Relaxed crystal structures

ZrCo (Pm-3m), no spin, relaxed in r2SCAN:
{"group": "Pm-3m", "cell": {"a": 3.161}, "sites": [["Zr", "1a", 0, 0, 0], ["Co", "1b", 0.5, 0.5, 0.5]]}
